Relaxed point defects in Sr2AlNbO6 (Fm-3m)

Each is one defect in a periodic cell, named by the atoms that it adds and removes. Nearby atoms may have rearranged, and its site needn't be the most stable one. Unless it was free, the lattice is the bulk crystal's, which may come from another functional.

Na in place of one Sr atom (Al6NaNb6O36Sr11, charge -1), loosely relaxed in r2SCAN:
60
Lattice="7.7878 3.8939 -3.8939 3.8939 -7.7878 -3.8939 -3.8939 -3.8939 -7.7878" pbc="T T T"
Sr 5.85 -5.839 -13.634
O 5.799 -7.91 -11.771
O 3.756 -1.898 -11.752
Al 3.889 -7.791 -11.68
O 7.637 -5.788 -11.718
Nb 3.892 -3.893 -11.687
O 2 -7.631 -11.621
O 4.034 -5.884 -11.63
O 5.882 -3.759 -11.592
O 4 -7.817 -9.793
O 0.078 -3.941 -9.784
O 7.873 -3.937 -9.785
O 3.954 -0.069 -9.791
Na 1.942 -9.747 -9.748
O -0.11 -7.718 -9.683
Sr 5.848 -5.856 -9.729
Sr 1.914 -5.84 -9.728
O 3.804 -3.845 -9.691
Sr 1.952 -1.954 -9.723
Sr 5.826 -1.926 -9.739
O 1.891 -7.903 -7.876
O 3.768 -5.797 -7.857
O -2.002 -4.037 -7.892
O 5.792 -4.013 -7.877
O -0.116 -1.892 -7.87
O 7.665 -1.901 -7.853
Al 0.001 -7.785 -7.795
Nb 3.857 -7.819 -7.823
Nb -0.033 -3.861 -7.763
Al 3.885 -3.896 -7.786
Nb 7.785 -3.895 -7.79
Nb 3.917 0.025 -7.819
O 0.12 -5.881 -7.727
O 7.911 -5.892 -7.738
O 1.985 -3.775 -7.707
O 9.777 -3.767 -7.71
O 4.012 -1.996 -7.73
O 5.89 0.097 -7.687
Sr 1.96 -5.833 -5.855
O 3.975 -3.954 -5.888
O 7.876 -0.055 -5.892
Sr 5.833 1.952 -5.865
O 3.803 -7.73 -5.805
Sr 5.815 -5.857 -5.845
O -0.076 -3.854 -5.792
O 7.712 -3.842 -5.8
Sr 5.828 -1.956 -5.841
Sr 1.946 -1.943 -5.843
O 3.811 0.044 -5.8
O 1.909 -4.025 -3.982
O 3.764 -1.907 -3.957
O 5.792 -0.127 -3.983
Al 3.894 -7.784 -3.9
Al 0.001 -3.888 -3.904
Nb 3.926 -3.922 -3.869
Al 3.884 -0.008 -3.897
O 4.019 -5.892 -3.837
O 0.141 -2.001 -3.818
O 1.984 0.119 -3.817
Sr 1.963 -1.938 -1.963

Na in place of one Sr atom (Al6NaNb6O36Sr11, charge +1), loosely relaxed in r2SCAN:
60
Lattice="7.7878 3.8939 -3.8939 3.8939 -7.7878 -3.8939 -3.8939 -3.8939 -7.7878" pbc="T T T"
Sr 5.774 -5.869 -13.551
O 5.797 -7.843 -11.763
O 3.729 -1.967 -11.784
Al 3.951 -7.837 -11.684
O 7.69 -5.789 -11.748
Nb 3.836 -3.971 -11.682
Al 7.751 -3.906 -11.704
O 2.01 -7.73 -11.592
O 3.865 -5.965 -11.607
O 5.83 -3.882 -11.604
O 1.318 -9.07 -11.452
O 3.979 -7.883 -9.783
O 0.022 -3.963 -9.791
O 7.84 -3.954 -9.792
O 3.922 0.001 -9.849
O -0.188 -7.689 -9.713
Sr 5.841 -5.855 -9.725
Sr 1.894 -5.823 -9.661
O 3.802 -3.864 -9.696
Sr 1.936 -1.997 -9.709
Sr 5.808 -1.975 -9.748
Na 2.058 -9.855 -9.468
O 1.884 -7.849 -7.857
O 3.82 -5.814 -7.881
O -2.06 -3.977 -7.861
O 0.001 -1.906 -7.915
O 7.631 -1.902 -7.885
Nb 3.865 -7.816 -7.829
O 5.794 -3.983 -7.845
Nb -0.075 -3.856 -7.763
Al 3.869 -3.917 -7.795
Nb 7.796 -3.865 -7.803
Nb 3.908 0.034 -7.84
Al 7.743 -0.017 -7.792
O -0.002 -5.893 -7.731
O 7.925 -5.866 -7.743
O 1.963 -3.877 -7.73
O 9.834 -3.635 -7.748
O 3.94 -2.003 -7.746
O 5.872 0.064 -7.722
Sr 1.874 -5.87 -5.952
Sr 5.859 -5.869 -5.962
Sr 1.89 -1.906 -5.939
Sr 5.819 -1.942 -5.919
O 7.832 -0.12 -5.89
Sr 5.785 1.922 -5.889
O 3.84 -7.631 -5.752
O 3.925 -4.012 -5.849
O -0.061 -3.823 -5.791
O 7.734 -3.836 -5.808
O 3.825 0.05 -5.823
O 1.879 -4.148 -3.971
O 3.758 -1.892 -4.001
O 5.751 -0.134 -3.966
Nb 3.734 -3.772 -3.882
Al 3.876 0.032 -3.911
O 1.988 0.078 -3.852
Al 7.754 3.703 -3.913
O 0.12 -2.017 -3.759
Sr 1.903 -1.906 -1.884
